Relaxed structures from a DFT study of interstitial H near the interface of nitrided SiO2 on the polar faces of 4H-SiC

They can include metastable forms and reference structures, such as a clean host or a free molecule. Learned potentials proposed many of the starting structures, and made any amorphous part.

A periodic cell (C83H4N13O62Si122, net moment 1 μB), relaxed in r2SCAN:
284
Lattice="11.0972 0 0 -0.4268 11.089 0 -0.4669 -0.38 26.8402" pbc="T T T"
C 7.98 0.704 0.536
C 2.023 2.061 0.706
C 6.338 6.516 0.75
C 3.285 7.287 0.686
C 0.208 7.95 0.676
C 10.126 2.942 0.787
N 5 1.378 0.913
C 1.215 5.061 0.851
N 8.37 8.787 0.875
N 5.4 9.564 0.852
N 2.446 10.25 0.931
N 10.54 10.972 0.885
N 7.091 3.61 0.964
N 4.191 4.287 0.965
N 9.249 5.827 0.995
Si 7.097 10.007 1.241
Si 1.573 0.325 1.349
Si 9.725 1.137 1.297
Si 6.675 1.904 1.343
Si 5.024 7.853 1.274
Si 1.994 8.55 1.319
Si 10.043 9.289 1.282
Si 3.754 2.591 1.353
Si 0.761 3.337 1.413
Si 8.774 4.139 1.421
Si 5.839 4.778 1.431
Si 2.942 5.516 1.421
Si 8.045 7.078 1.394
Si 4.136 10.757 1.35
Si -0.159 6.251 1.456
C 1.577 0.379 3.237
C 9.678 1.137 3.199
C 6.703 1.857 3.232
C 3.71 2.594 3.249
C 4.991 7.773 3.193
C 1.995 8.493 3.213
C 10.122 9.237 3.195
C 7.121 10.028 3.168
C 4.141 10.732 3.237
C 0.744 3.34 3.277
C 8.829 4.093 3.287
C 5.853 4.829 3.298
C 2.881 5.564 3.289
C -0.119 6.287 3.306
C 7.975 7.057 3.268
Si 8.827 10.486 3.822
Si 6.273 0.14 3.87
Si 3.29 0.871 3.876
Si 0.298 1.612 3.862
Si 8.398 2.36 3.872
Si 5.422 3.09 3.895
Si 2.45 3.829 3.906
Si 10.545 4.562 3.914
Si 7.554 5.33 3.916
Si 4.581 6.064 3.902
Si 1.589 6.787 3.901
Si 9.686 7.533 3.89
Si 6.696 8.298 3.852
Si 3.708 9.006 3.856
Si 0.724 9.733 3.851
C 0.3 1.626 5.747
C 0.739 9.723 5.74
C 8.814 10.476 5.72
C 6.271 0.138 5.777
C 3.297 0.876 5.764
C 8.399 2.361 5.758
C 5.427 3.095 5.787
C 2.445 3.835 5.794
C 10.546 4.571 5.798
C 7.554 5.327 5.8
C 4.577 6.064 5.792
C 1.586 6.789 5.795
C 9.684 7.528 5.769
C 6.692 8.282 5.766
C 3.711 9.004 5.769
Si 9.683 1.113 6.343
Si 1.578 0.37 6.35
Si 6.704 1.861 6.41
Si 3.723 2.598 6.407
Si 0.734 3.337 6.4
Si 8.83 4.084 6.4
Si 5.849 4.824 6.419
Si 2.873 5.563 6.414
Si -0.132 6.306 6.405
Si 7.979 7.052 6.412
Si 4.993 7.785 6.415
Si 2.008 8.512 6.413
Si 10.115 9.262 6.363
Si 7.123 9.999 6.396
Si 4.136 10.731 6.407
C 1.634 0.378 8.245
C 9.637 1.15 8.236
Si -0.136 -0.112 8.269
C 6.701 1.863 8.308
C 3.728 2.604 8.294
C 0.733 3.331 8.292
C 8.825 4.092 8.28
C 5.846 4.822 8.312
C 2.875 5.563 8.298
C -0.134 6.307 8.29
C 7.977 7.046 8.313
C 4.99 7.78 8.313
C 2.001 8.516 8.324
C 10.1 9.199 8.274
C 7.129 9.997 8.303
C 4.138 10.728 8.314
Si 7.979 0.632 8.94
Si 4.994 1.368 8.942
Si 2.033 2.078 8.898
Si 10.09 2.843 8.873
Si 7.13 3.593 8.937
Si 4.143 4.327 8.95
Si 1.161 5.092 8.895
Si 9.265 5.808 8.933
Si 6.27 6.547 8.945
Si 8.408 8.771 8.947
Si 5.42 9.498 8.95
Si 3.285 7.282 8.96
Si 0.291 8.019 8.957
Si 2.429 10.238 8.965
H 0.088 -0.067 10.05
C 10.088 2.832 10.728
C 7.997 0.636 10.846
C 4.996 1.368 10.845
C 2.044 2.061 10.769
C 7.139 3.599 10.838
C 1.164 5.104 10.762
C 9.272 5.802 10.842
C 6.276 6.548 10.847
C 8.422 8.785 10.85
C 4.147 4.33 10.864
C 3.279 7.274 10.872
C 0.28 8.022 10.875
C 5.418 9.488 10.857
C 2.421 10.236 10.889
C -0.089 -0.089 11.125
Si 0.734 3.331 11.172
Si 9.694 1.169 11.504
Si 6.702 1.877 11.457
Si 3.709 2.603 11.477
Si 8.864 4.066 11.45
Si 5.866 4.825 11.487
Si 2.845 5.543 11.499
Si -0.121 6.275 11.5
Si 7.991 7.049 11.451
Si 4.987 7.755 11.503
Si 1.986 8.499 11.507
Si 10.116 9.252 11.548
Si 7.124 10.003 11.473
Si 4.146 10.729 11.481
Si 1.636 0.41 11.613
C 0.735 3.323 12.899
C 6.687 1.888 13.331
C 8 7.06 13.321
C 9.718 1.185 13.396
C 3.692 2.613 13.393
C 8.901 4.054 13.376
C 5.905 4.835 13.405
C 2.826 5.506 13.44
C 4.97 7.726 13.428
C 1.968 8.488 13.396
C 10.111 9.3 13.447
C 7.115 10.013 13.364
C 4.141 10.716 13.379
C -0.127 6.253 13.461
C 1.613 0.424 13.576
Si 0.361 1.847 13.947
Si 2.216 3.741 13.909
Si -0.372 4.387 13.921
Si 7.661 5.334 13.943
Si 6.261 0.164 13.971
Si 8.401 2.371 13.969
Si 5.425 3.133 14.007
Si 9.675 7.574 13.997
Si 6.699 8.266 13.99
Si 3.686 8.985 13.952
Si 8.804 10.555 13.986
Si 3.35 0.894 14.058
Si 4.553 5.967 14.068
Si 1.569 6.732 14.102
Si 0.723 9.74 14.118
C 0.741 3.317 15.222
H 6.71 8.257 15.472
O 8.379 2.208 15.61
O 7.948 5.45 15.561
O 3.49 8.938 15.577
O 8.555 10.743 15.621
N 6.31 0.414 15.717
O 3.657 0.979 15.678
O 4.552 5.687 15.71
N 9.505 7.762 15.708
N 5.386 3.113 15.77
N 1.635 6.787 15.883
N 0.742 9.418 15.863
Si 7.927 0.762 16.228
Si 5.078 1.477 16.326
H 0.729 3.299 16.311
Si 2.142 8.425 16.325
Si 8.985 6.306 16.463
Si 5.009 4.502 16.748
O 10.358 5.432 16.727
Si -0.619 8.762 16.735
Si 0.615 6.243 17.199
O 6.117 5.173 17.736
O 7.918 0.872 17.806
O 3.906 3.934 17.838
O 8.226 6.758 17.786
O 0.037 7.671 17.756
O 2.611 8.398 17.849
O 4.934 1.535 17.942
O 9.753 9.675 17.858
Si 6.871 6.344 18.55
O 1.167 5.641 18.623
O 5.957 7.675 18.708
O 0.289 0.64 18.835
Si 4.001 2.6 18.77
O 2.527 1.978 18.98
Si 10.012 10.467 19.238
Si 7.623 0.386 19.309
Si 2.476 8.841 19.383
O 6.032 10.338 19.352
O 2.079 10.409 19.382
Si 1.73 0.729 19.579
O 9.01 -0.234 19.818
Si 5.54 8.833 19.764
O 7.427 5.802 19.959
Si 0.684 6.365 20.037
O 3.952 8.772 20.026
O 10.142 6.21 20.125
O 1.436 7.824 20.113
O 7.407 1.736 20.165
O 4.628 2.837 20.231
O -0.374 9.798 20.571
Si 8.804 5.522 20.768
O 8.927 3.895 20.891
O 1.421 0.854 21.18
O 6.239 8.434 21.16
Si 7.918 2.71 21.367
O 1.192 5.632 21.395
Si 5.125 2.622 21.751
Si 0.211 10.663 21.838
O 6.547 3.382 21.933
O 5.424 1.072 22.147
O 8.575 6.157 22.226
O 7.589 10.426 22.17
O 8.658 1.833 22.514
Si 6.603 9.203 22.517
O 10.526 0.033 22.781
O 3.975 3.12 22.756
O 1.264 9.893 22.8
Si 8.972 0.322 23.011
Si 1.29 5.778 22.998
O 5.297 9.807 23.247
O 2.343 6.922 23.435
Si 5.272 0.238 23.527
Si 7.727 6.615 23.501
O 7.331 8.169 23.477
O 1.825 4.374 23.564
O 6.397 5.704 23.66
O -0.105 6.13 23.723
O 3.712 0.226 23.869
Si 3.181 3.661 24.043
Si 2.034 10.352 24.159
O 8.622 0.005 24.577
O 4.589 7.316 24.679
O 6.138 0.869 24.764
O 4.201 4.677 24.78
Si 5.295 5.86 24.823
O 8.632 6.531 24.817
Si 2.992 7.521 24.781
O 2.575 9.055 24.932
O 1.499 0.126 25.12
O 2.647 2.527 25.067
Si 10.125 6.049 25.088
O -0.058 2.154 25.196
O 8.264 2.368 25.338
O 9.983 4.465 25.448
Si 7.595 0.866 25.507
Si 1.418 1.649 25.673
Si 9.731 2.909 25.809
O 2.532 6.692 26.108
O -0.283 7.144 26.107
O 6.129 5.866 26.2
H 0.798 4.691 26.601

A periodic cell (C83H4N13O62Si122, net moment 1 μB), relaxed in r2SCAN:
284
Lattice="11.0972 0 0 -0.4268 11.089 0 -0.4669 -0.38 26.8402" pbc="T T T"
C 7.979 0.704 0.54
C 2.02 2.062 0.711
C 3.283 7.292 0.69
C 0.205 7.952 0.685
C 10.122 2.942 0.792
C 6.337 6.519 0.755
N 5 1.38 0.918
C 1.21 5.062 0.859
N 8.369 8.788 0.885
N 5.402 9.567 0.86
N 2.445 10.253 0.936
N 10.537 10.973 0.892
N 7.088 3.61 0.966
N 4.188 4.288 0.967
N 9.245 5.828 1.005
Si 9.721 1.137 1.302
Si 6.675 1.904 1.347
Si 5.023 7.856 1.279
Si 1.99 8.554 1.329
Si 10.04 9.292 1.293
Si 7.098 10.009 1.252
Si 1.571 0.326 1.356
Si 3.752 2.592 1.357
Si 0.757 3.336 1.42
Si 8.77 4.138 1.427
Si 5.836 4.78 1.432
Si 2.94 5.521 1.419
Si 8.044 7.079 1.405
Si 4.135 10.759 1.355
Si -0.163 6.255 1.463
C 1.572 0.38 3.244
C 9.673 1.135 3.203
C 6.704 1.858 3.238
C 4.989 7.776 3.197
C 1.989 8.5 3.226
C 10.119 9.242 3.207
C 7.123 10.03 3.184
C 4.14 10.733 3.24
C 3.708 2.595 3.252
C 0.738 3.339 3.285
C 8.823 4.09 3.293
C 5.85 4.832 3.298
C 2.878 5.572 3.284
C -0.124 6.293 3.313
C 7.975 7.06 3.28
Si 8.832 10.489 3.843
Si 6.271 0.142 3.876
Si 3.286 0.868 3.879
Si 0.288 1.606 3.87
Si 8.4 2.355 3.886
Si 5.423 3.093 3.894
Si 2.449 3.839 3.898
Si 10.537 4.568 3.914
Si 7.55 5.331 3.921
Si 4.578 6.066 3.902
Si 1.587 6.791 3.905
Si 9.685 7.543 3.905
Si 6.694 8.3 3.86
Si 3.706 9.009 3.862
Si 0.716 9.739 3.869
C 6.272 0.139 5.782
C 3.298 0.863 5.766
C 0.276 1.606 5.754
C 8.404 2.353 5.783
C 5.429 3.096 5.779
C 2.446 3.857 5.774
C 10.537 4.578 5.787
C 7.55 5.327 5.803
C 4.577 6.067 5.793
C 1.583 6.797 5.798
C 9.683 7.542 5.794
C 6.69 8.285 5.772
C 3.708 9.005 5.774
C 0.722 9.738 5.763
C 8.83 10.481 5.754
Si 1.579 0.387 6.374
Si 9.681 1.111 6.388
Si 6.697 1.863 6.414
Si 3.708 2.6 6.386
Si 0.735 3.334 6.374
Si 8.828 4.087 6.401
Si 5.844 4.823 6.42
Si 2.873 5.57 6.41
Si -0.133 6.307 6.405
Si 7.974 7.052 6.417
Si 4.991 7.786 6.418
Si 2.001 8.52 6.419
Si 10.116 9.264 6.41
Si 7.124 10 6.406
Si 4.138 10.73 6.409
C 1.567 0.331 8.274
C 9.689 1.106 8.277
C 6.701 1.863 8.311
Si 1.993 2.125 8.318
C 3.765 2.622 8.285
C 0.674 3.397 8.274
C 8.815 4.093 8.28
C 5.841 4.825 8.316
C 2.874 5.563 8.298
C -0.139 6.32 8.288
C 7.978 7.047 8.315
C 4.989 7.78 8.315
C 2.003 8.514 8.326
C 10.114 9.266 8.311
C 7.123 9.996 8.306
C 4.132 10.732 8.32
Si -0.119 -0.104 8.949
Si 7.984 0.63 8.937
Si 10.072 2.843 8.869
Si 7.123 3.595 8.938
Si 1.156 5.115 8.893
Si 9.265 5.806 8.932
Si 6.27 6.548 8.947
Si 8.409 8.773 8.943
Si 4.996 1.37 8.952
Si 4.142 4.33 8.961
Si 3.285 7.281 8.96
Si 0.288 8.028 8.953
Si 5.416 9.498 8.953
Si 2.424 10.234 8.968
H 2.433 1.603 10.003
C 10.093 2.826 10.719
C 7.993 0.629 10.84
C 7.143 3.593 10.838
C 1.173 5.096 10.755
C 9.275 5.796 10.839
C 6.278 6.542 10.849
C 8.416 8.774 10.843
C -0.101 -0.104 10.865
C 4.997 1.363 10.857
C 2.083 2.023 10.944
C 4.151 4.321 10.879
C 3.283 7.264 10.873
C 0.283 8.011 10.869
C 5.415 9.482 10.86
C 2.424 10.223 10.893
Si 0.743 3.319 11.138
Si 8.872 4.059 11.444
Si 7.994 7.042 11.447
Si 9.714 1.137 11.45
Si 6.71 1.868 11.457
Si 5.874 4.819 11.493
Si 2.85 5.536 11.504
Si -0.116 6.268 11.495
Si 4.989 7.747 11.505
Si 1.988 8.484 11.505
Si 10.12 9.269 11.492
Si 7.123 9.995 11.467
Si 4.144 10.721 11.488
Si 1.582 0.341 11.609
Si 3.753 2.606 11.552
C 0.756 3.308 12.875
C 6.696 1.878 13.33
C 8.005 7.05 13.314
C 9.735 1.163 13.35
C 3.715 2.611 13.442
C 8.911 4.042 13.365
C 5.915 4.825 13.412
C 2.832 5.497 13.444
C 4.974 7.716 13.431
C 1.972 8.476 13.395
C 10.12 9.301 13.407
C 7.118 10.003 13.358
C 4.143 10.706 13.383
C -0.12 6.243 13.452
C 1.596 0.393 13.568
Si 0.364 1.832 13.923
Si 8.419 2.352 13.941
Si 2.222 3.731 13.912
Si -0.362 4.372 13.899
Si 7.673 5.324 13.938
Si 6.267 0.154 13.97
Si 5.449 3.125 14.033
Si 9.683 7.571 13.974
Si 6.706 8.256 13.987
Si 3.689 8.973 13.953
Si 8.813 10.545 13.963
Si 3.348 0.878 14.06
Si 4.56 5.955 14.072
Si 1.573 6.722 14.102
Si 0.721 9.723 14.115
C 0.735 3.301 15.203
H 6.72 8.249 15.468
O 8.408 2.187 15.583
O 7.958 5.439 15.555
O 3.491 8.928 15.578
O 8.57 10.732 15.601
N 6.32 0.404 15.715
O 3.66 0.96 15.682
O 4.558 5.668 15.714
N 9.513 7.76 15.688
N 5.415 3.099 15.792
N 1.637 6.779 15.883
N 0.741 9.407 15.857
Si 7.943 0.751 16.214
Si 5.085 1.461 16.331
H 0.709 3.284 16.291
Si 2.141 8.418 16.322
Si 8.994 6.304 16.45
O 10.364 5.427 16.721
Si -0.621 8.756 16.728
Si 5.023 4.492 16.757
Si 0.617 6.239 17.2
O 6.126 5.175 17.74
O 7.935 0.869 17.793
O 3.918 3.924 17.844
O 8.235 6.761 17.772
O 0.032 7.665 17.752
O 2.604 8.399 17.848
O 4.932 1.517 17.948
O 9.75 9.669 17.851
Si 6.883 6.352 18.544
O 1.168 5.641 18.626
O 5.97 7.684 18.698
O 0.292 0.631 18.825
Si 4.004 2.588 18.773
O 2.525 1.976 18.977
Si 10.013 10.461 19.232
Si 7.63 0.389 19.297
O 6.037 10.344 19.341
Si 2.479 8.842 19.381
O 2.084 10.409 19.388
Si 1.728 0.727 19.576
O 9.013 -0.235 19.813
Si 5.547 8.838 19.755
O 7.437 5.816 19.956
Si 0.688 6.366 20.04
O 3.958 8.771 20.015
O 10.146 6.215 20.128
O 1.441 7.825 20.114
O 7.414 1.741 20.152
O 4.625 2.825 20.236
O -0.374 9.795 20.567
Si 8.809 5.526 20.768
O 8.929 3.898 20.883
O 1.412 0.856 21.175
O 6.241 8.441 21.153
Si 7.921 2.713 21.358
O 1.194 5.636 21.4
Si 5.128 2.622 21.755
Si 0.207 10.664 21.835
O 6.55 3.385 21.924
O 5.433 1.074 22.151
O 8.577 6.151 22.23
O 7.585 10.431 22.168
O 8.659 1.837 22.508
Si 6.602 9.206 22.513
O 10.522 0.031 22.779
O 3.984 3.121 22.764
O 1.263 9.898 22.799
Si 8.969 0.326 23.009
Si 1.292 5.78 23.003
O 5.297 9.807 23.247
O 2.344 6.927 23.439
Si 5.273 0.238 23.529
Si 7.727 6.617 23.501
O 7.333 8.17 23.47
O 1.831 4.377 23.566
O 6.396 5.708 23.665
O -0.102 6.129 23.732
O 3.712 0.231 23.865
Si 3.185 3.663 24.049
Si 2.033 10.359 24.157
O 8.62 0.009 24.575
O 4.588 7.32 24.687
O 6.135 0.866 24.77
O 4.202 4.681 24.789
Si 5.296 5.865 24.829
O 8.632 6.537 24.818
Si 2.991 7.527 24.785
O 2.576 9.063 24.931
O 1.498 0.132 25.12
O 2.647 2.531 25.073
Si 10.123 6.052 25.095
O -0.06 2.159 25.201
O 8.262 2.368 25.342
Si 7.594 0.865 25.511
O 9.976 4.469 25.455
Si 1.416 1.653 25.677
Si 9.727 2.911 25.814
O 2.525 6.704 26.112
O -0.288 7.148 26.115
O 6.132 5.873 26.205
H 0.786 4.689 26.608

A periodic cell (C83H4N13O62Si122, charge +1), relaxed in HSE06:
284
Lattice="11.0972 0 0 -0.4268 11.089 0 -0.4669 -0.38 26.8402" pbc="T T T"
C 7.982 0.706 0.561
C 2.024 2.066 0.732
C 3.28 7.297 0.704
C 0.197 7.951 0.692
C 10.123 2.944 0.819
C 6.33 6.522 0.764
C 1.207 5.065 0.885
N 8.366 8.793 0.913
N 5.398 9.573 0.894
N 10.537 10.976 0.922
N 4.999 1.383 0.951
N 7.087 3.613 0.996
N 4.186 4.29 1
N 9.24 5.829 1.033
N 2.443 10.255 0.967
Si 9.722 1.139 1.322
Si 5.019 7.86 1.299
Si 1.984 8.555 1.344
Si 10.039 9.293 1.309
Si 7.096 10.014 1.272
Si 1.57 0.33 1.373
Si 6.675 1.907 1.365
Si 3.752 2.594 1.379
Si 0.758 3.337 1.438
Si 8.767 4.141 1.446
Si 2.939 5.523 1.44
Si 8.038 7.082 1.419
Si 4.132 10.764 1.381
Si 5.835 4.784 1.451
Si -0.169 6.256 1.48
C 9.674 1.139 3.229
C 4.985 7.78 3.215
C 1.984 8.503 3.244
C 10.118 9.245 3.225
C 7.12 10.035 3.202
C 1.57 0.385 3.266
C 6.702 1.862 3.259
C 3.705 2.597 3.277
C 0.737 3.34 3.308
C 8.821 4.093 3.315
C 5.847 4.835 3.319
C 2.874 5.572 3.31
C -0.129 6.296 3.333
C 7.969 7.064 3.295
C 4.133 10.739 3.27
Si 6.268 0.146 3.889
Si 3.279 0.875 3.899
Si 0.289 1.61 3.887
Si 8.398 2.358 3.897
Si 5.419 3.096 3.905
Si 2.446 3.837 3.916
Si 10.536 4.57 3.923
Si 7.547 5.336 3.929
Si 4.576 6.071 3.913
Si 1.582 6.794 3.915
Si 9.68 7.546 3.912
Si 6.689 8.305 3.869
Si 3.701 9.011 3.873
Si 0.713 9.744 3.879
Si 8.829 10.492 3.853
C 6.266 0.143 5.793
C 3.28 0.88 5.799
C 0.288 1.615 5.784
C 8.402 2.356 5.793
C 5.424 3.1 5.8
C 2.437 3.843 5.804
C 10.533 4.582 5.804
C 7.546 5.332 5.811
C 4.572 6.071 5.802
C 1.579 6.799 5.807
C 9.677 7.546 5.8
C 6.685 8.289 5.779
C 3.702 9.011 5.785
C 0.717 9.742 5.783
C 8.826 10.485 5.762
Si 1.568 0.375 6.386
Si 9.676 1.112 6.39
Si 6.697 1.864 6.416
Si 3.72 2.61 6.4
Si 0.717 3.351 6.376
Si 8.818 4.091 6.401
Si 5.842 4.832 6.423
Si 2.87 5.574 6.412
Si -0.139 6.316 6.405
Si 7.969 7.057 6.418
Si 4.987 7.791 6.42
Si 2 8.52 6.422
Si 10.106 9.265 6.412
Si 7.119 10.003 6.408
Si 4.132 10.734 6.415
C 1.568 0.387 8.287
C 9.677 1.106 8.274
C 6.694 1.869 8.31
C 3.71 2.618 8.299
C 0.697 3.373 8.276
C 8.811 4.097 8.277
C 5.837 4.827 8.315
C 2.873 5.573 8.296
C -0.144 6.322 8.284
C 7.973 7.051 8.314
C 4.986 7.784 8.315
C 1.996 8.521 8.325
C 10.112 9.269 8.311
C 7.118 9.998 8.306
C 4.128 10.735 8.322
Si 1.977 2.137 8.747
Si 10.059 2.84 8.849
Si -0.132 -0.101 8.941
Si 7.974 0.63 8.934
Si 4.993 1.371 8.941
Si 7.12 3.599 8.934
Si 1.157 5.127 8.874
Si 9.259 5.812 8.928
Si 6.266 6.553 8.946
Si 8.404 8.776 8.941
Si 4.138 4.342 8.954
Si 3.284 7.289 8.957
Si 0.283 8.03 8.951
Si 5.414 9.499 8.951
Si 2.422 10.236 8.957
H 2.735 1.346 10.165
C 10.091 2.822 10.697
C 1.176 5.098 10.733
C 7.989 0.629 10.831
C 4.994 1.369 10.846
C 2.115 1.999 10.803
C 7.142 3.594 10.828
C 9.275 5.796 10.828
C 6.277 6.545 10.841
C 8.412 8.776 10.834
C -0.111 -0.106 10.851
C 4.155 4.333 10.867
C 3.281 7.267 10.864
C 0.281 8.011 10.858
C 5.411 9.483 10.852
C 2.417 10.226 10.881
Si 0.716 3.344 11.098
Si 9.705 1.133 11.439
Si 6.712 1.87 11.447
Si 8.868 4.061 11.429
Si 7.993 7.044 11.437
Si 3.775 2.631 11.537
Si 5.88 4.826 11.487
Si 2.851 5.542 11.496
Si -0.12 6.271 11.484
Si 4.988 7.748 11.5
Si 1.985 8.481 11.494
Si 10.112 9.264 11.483
Si 7.119 9.995 11.46
Si 4.144 10.72 11.48
Si 1.559 0.321 11.593
C 0.785 3.276 12.82
C 9.737 1.16 13.33
C 6.696 1.877 13.313
C 8.921 4.035 13.338
C 8.008 7.049 13.298
C 7.115 10.001 13.342
C 3.711 2.608 13.409
C 5.921 4.823 13.397
C 2.832 5.491 13.425
C -0.115 6.233 13.427
C 4.974 7.711 13.418
C 1.972 8.47 13.376
C 10.119 9.298 13.389
C 4.144 10.703 13.364
C 1.597 0.393 13.53
Si -0.353 4.361 13.848
Si 0.365 1.822 13.886
Si 8.42 2.347 13.924
Si 2.227 3.727 13.878
Si 7.684 5.322 13.921
Si 3.688 8.968 13.938
Si 8.808 10.542 13.95
Si 6.266 0.154 13.957
Si 3.351 0.875 14.032
Si 5.452 3.124 14.019
Si 9.685 7.566 13.96
Si 6.708 8.253 13.972
Si 4.563 5.95 14.062
Si 1.574 6.717 14.09
Si 0.721 9.713 14.094
C 0.738 3.294 15.139
O 7.982 5.432 15.528
H 6.723 8.248 15.452
O 3.657 0.966 15.646
O 8.408 2.185 15.558
O 3.485 8.927 15.556
O 8.56 10.736 15.578
N 6.315 0.411 15.692
O 4.551 5.655 15.694
N 9.518 7.757 15.667
N 5.401 3.099 15.769
N 0.741 9.404 15.825
N 1.638 6.776 15.862
Si 7.937 0.754 16.197
H 0.699 3.285 16.225
Si 5.076 1.463 16.311
Si 2.136 8.416 16.301
Si 9.008 6.298 16.433
Si 5.023 4.491 16.75
O 10.379 5.423 16.689
Si -0.615 8.756 16.708
Si 0.621 6.238 17.188
O 6.131 5.182 17.712
O 8.238 6.752 17.745
O 0.034 7.662 17.723
O 7.925 0.874 17.771
O 3.931 3.92 17.84
O 2.59 8.407 17.822
O 9.784 9.679 17.83
O 4.92 1.515 17.92
Si 6.891 6.349 18.53
O 1.164 5.643 18.614
O 5.983 7.679 18.691
O 0.285 0.644 18.823
Si 4 2.578 18.764
O 2.52 1.97 18.947
Si 10.019 10.465 19.222
Si 7.627 0.377 19.273
O 6.03 10.339 19.304
Si 2.472 8.844 19.36
O 2.072 10.407 19.369
Si 1.725 0.728 19.564
Si 5.544 8.839 19.735
O 9.002 -0.266 19.772
O 7.452 5.809 19.933
Si 0.688 6.365 20.035
O 3.955 8.767 19.977
O 7.42 1.718 20.14
O 10.151 6.199 20.125
O 1.434 7.826 20.086
O 4.61 2.788 20.232
O -0.373 9.819 20.568
Si 8.813 5.504 20.757
O 8.926 3.877 20.855
O 6.225 8.467 21.141
O 1.426 0.866 21.161
Si 7.916 2.7 21.339
O 1.196 5.658 21.403
Si 5.125 2.611 21.751
Si 0.212 10.689 21.832
O 6.544 3.38 21.888
O 5.438 1.075 22.175
O 8.573 6.107 22.226
O 7.618 10.419 22.166
O 8.638 1.837 22.506
Si 6.619 9.208 22.503
O 10.53 0.071 22.772
O 3.994 3.123 22.766
O 1.259 9.928 22.806
Si 8.974 0.335 23.007
Si 1.296 5.777 23.007
O 5.334 9.815 23.263
O 7.348 8.151 23.433
Si 5.288 0.235 23.548
O 1.84 4.368 23.544
Si 7.733 6.6 23.492
O 2.341 6.917 23.462
O 6.398 5.706 23.688
O -0.09 6.113 23.756
O 3.73 0.212 23.889
Si 3.19 3.665 24.044
Si 2.033 10.364 24.167
O 8.625 0.021 24.575
O 4.58 7.322 24.701
O 6.142 0.865 24.794
O 4.197 4.687 24.79
Si 5.291 5.87 24.839
O 8.64 6.537 24.809
Si 2.985 7.527 24.8
O 2.55 9.056 24.938
O 1.513 0.144 25.139
O 2.649 2.546 25.082
Si 10.124 6.052 25.107
O -0.051 2.173 25.233
O 8.273 2.368 25.37
Si 7.604 0.867 25.518
O 9.975 4.477 25.495
Si 1.427 1.663 25.689
Si 9.733 2.917 25.838
O 2.534 6.72 26.144
O -0.302 7.143 26.144
O 6.105 5.877 26.229
H 0.78 4.691 26.636
